Relaxed structures: Fr2VOF5

Films of Fr2VOF5 with (100) faces were cut to different thicknesses. Each has the bulk's composition, and bare surfaces. Indices refer to the conventional cell of the ordered crystal (I4mm). On the cubic axes of the simpler crystal in which O and F aren't told apart, (100) is of the type {110}. The in-plane lattice was held at the bulk's, and all atoms relaxed.

Fr2VOF5 (I4mm), relaxed in PBEsol:
{"group": "I4mm", "cell": {"a": 6.343, "c": 9.392}, "sites": [["F", "2a", 0, 0, 0.4512], ["F", "8c", 0.2041, 0.2041, 0.2598], ["Fr", "4b", 0, 0.5, 0.4999], ["O", "2a", 0, 0, 0.0683], ["V", "2a", 0, 0, 0.241]]}

The (100) surface of Fr2VOF5 (I4mm), 6.3 Å film, relaxed in HSE06:
18
Lattice="9.5144 0 0 0 6.515 0 0 0 18.7613" pbc="T T F"
F 7.235 1.931 6.656
F 7.235 4.584 6.656
Fr 9.427 0 7.71
Fr 4.92 0 7.928
O 5.445 3.257 7.893
V 7.033 3.257 7.865
F 9.019 3.257 7.969
F 7.191 1.977 9.215
F 7.191 4.538 9.215
F 2.433 1.281 9.546
F 2.433 5.234 9.546
F 4.262 0 10.792
Fr 0.163 3.257 10.833
O 0.688 0 10.868
V 2.276 0 10.896
Fr 4.67 3.257 11.052
F 2.477 1.327 12.105
F 2.477 5.188 12.105

The (100) surface of Fr2VOF5 (I4mm), 6.3 Å film, relaxed in PBEsol:
18
Lattice="9.3906 0 0 0 6.3437 0 0 0 18.7613" pbc="T T F"
F 7.143 1.841 6.661
F 7.143 4.502 6.661
Fr 9.3 0 7.798
Fr 4.835 0 7.941
O 5.331 3.172 7.919
V 6.951 3.172 7.875
F 8.928 3.172 7.976
F 7.111 1.888 9.232
F 7.111 4.455 9.232
F 2.416 1.283 9.53
F 2.416 5.06 9.53
O 0.636 0 10.842
F 4.233 0 10.785
Fr 0.139 3.172 10.82
V 2.255 0 10.887
Fr 4.605 3.172 10.964
F 2.447 1.331 12.101
F 2.447 5.013 12.101

The (100) surface of Fr2VOF5 (I4mm), 6.3 Å film, relaxed in r2SCAN:
18
Lattice="9.4191 0 0 0 6.4087 0 0 0 18.7613" pbc="T T F"
F 7.16 1.874 6.638
F 7.16 4.534 6.638
Fr 9.348 0 7.757
Fr 4.846 0 7.913
O 5.356 3.204 7.892
V 6.968 3.204 7.852
F 8.947 3.204 7.953
F 7.131 1.916 9.207
F 7.131 4.492 9.207
F 2.421 1.288 9.554
F 2.421 5.121 9.554
F 4.238 0 10.809
Fr 0.137 3.204 10.848
O 0.647 0 10.869
V 2.258 0 10.91
Fr 4.638 3.204 11.004
F 2.451 1.33 12.124
F 2.451 5.079 12.124

The (100) surface of Fr2VOF5 (I4mm), 9.5 Å film, relaxed in HSE06:
27
Lattice="9.5144 0 0 0 6.515 0 0 0 21.9334" pbc="T T F"
F 7.27 1.929 6.51
F 7.27 4.586 6.51
Fr 9.398 0 7.715
O 5.452 3.257 7.708
V 7.041 3.257 7.708
F 9.006 3.257 7.894
Fr 4.953 0 7.953
F 7.153 1.962 9.059
F 7.153 4.553 9.059
F 2.474 1.279 9.671
F 2.474 5.236 9.671
O 0.694 0 10.967
V 2.28 0 10.967
F 4.291 0 10.967
Fr 4.794 3.257 10.967
Fr 9.438 3.257 10.967
F 2.474 1.279 12.262
F 2.474 5.236 12.262
F 7.153 1.962 12.874
F 7.153 4.553 12.874
Fr 4.953 0 13.981
F 9.006 3.257 14.039
Fr 9.398 0 14.219
O 5.452 3.257 14.226
V 7.041 3.257 14.226
F 7.27 1.929 15.424
F 7.27 4.586 15.424

The (100) surface of Fr2VOF5 (I4mm), 9.5 Å film, relaxed in r2SCAN:
27
Lattice="9.4191 0 0 0 6.4087 0 0 0 21.9334" pbc="T T F"
F 7.179 1.871 6.54
F 7.179 4.538 6.54
V 6.972 3.204 7.747
Fr 9.317 0 7.783
O 5.359 3.204 7.777
Fr 4.881 0 7.948
F 8.936 3.204 7.897
F 7.106 1.907 9.102
F 7.106 4.502 9.102
F 2.454 1.286 9.667
F 2.454 5.123 9.667
O 0.651 0 10.967
V 2.261 0 10.967
F 4.26 0 10.967
Fr 4.754 3.204 10.967
Fr 9.363 3.204 10.967
F 2.454 1.286 12.266
F 2.454 5.123 12.266
F 7.106 1.907 12.831
F 7.106 4.502 12.831
Fr 4.881 0 13.985
F 8.936 3.204 14.037
Fr 9.317 0 14.15
O 5.359 3.204 14.156
V 6.972 3.204 14.187
F 7.179 1.871 15.393
F 7.179 4.538 15.393

The (100) surface of Fr2VOF5 (I4mm), 12.7 Å film, relaxed in HSE06:
36
Lattice="9.5144 0 0 0 6.515 0 0 0 25.1055" pbc="T T F"
F 7.264 1.932 6.524
F 7.264 4.583 6.524
Fr 9.401 0 7.665
O 5.457 3.257 7.744
V 7.046 3.257 7.731
Fr 4.967 0 7.904
F 9.013 3.257 7.9
F 7.17 1.966 9.079
F 7.17 4.549 9.079
F 2.482 1.279 9.554
F 2.482 5.236 9.554
O 0.69 0 10.838
V 2.279 0 10.852
F 4.272 0 10.879
Fr 9.466 3.257 10.946
Fr 4.768 3.257 10.966
F 2.449 1.29 12.138
F 2.449 5.225 12.138
F 7.207 1.967 12.967
F 7.207 4.548 12.967
Fr 0.011 0 14.139
Fr 4.709 0 14.159
F 9.029 3.257 14.227
O 5.447 3.257 14.268
V 7.036 3.257 14.254
F 7.239 1.979 15.551
F 7.239 4.536 15.551
F 2.413 1.292 16.027
F 2.413 5.223 16.027
F 4.256 0 17.205
Fr 0.21 3.257 17.202
O 0.7 0 17.361
V 2.289 0 17.374
Fr 4.644 3.257 17.44
F 2.507 1.326 18.582
F 2.507 5.189 18.582

The (100) surface of Fr2VOF5 (I4mm), 12.7 Å film, relaxed in r2SCAN:
36
Lattice="9.4191 0 0 0 6.4087 0 0 0 25.1055" pbc="T T F"
F 7.179 1.876 6.564
F 7.179 4.533 6.564
Fr 9.321 0 7.756
O 5.359 3.204 7.812
V 6.973 3.204 7.777
Fr 4.888 0 7.923
F 8.937 3.204 7.92
F 7.117 1.908 9.128
F 7.117 4.501 9.128
F 2.456 1.286 9.591
F 2.456 5.123 9.591
O 0.647 0 10.885
V 2.26 0 10.893
F 4.245 0 10.911
Fr 4.732 3.204 10.978
Fr 9.388 3.204 10.966
F 2.436 1.295 12.183
F 2.436 5.114 12.183
F 7.146 1.909 12.923
F 7.146 4.499 12.923
Fr 0.023 0 14.127
Fr 4.678 0 14.14
O 5.357 3.204 14.221
V 6.97 3.204 14.212
F 8.955 3.204 14.195
F 7.165 1.918 15.515
F 7.165 4.491 15.515
F 2.408 1.297 15.977
F 2.408 5.112 15.977
F 4.228 0 17.186
Fr 0.179 3.204 17.183
O 0.649 0 17.293
V 2.263 0 17.329
Fr 4.611 3.204 17.35
F 2.469 1.329 18.542
F 2.469 5.08 18.542
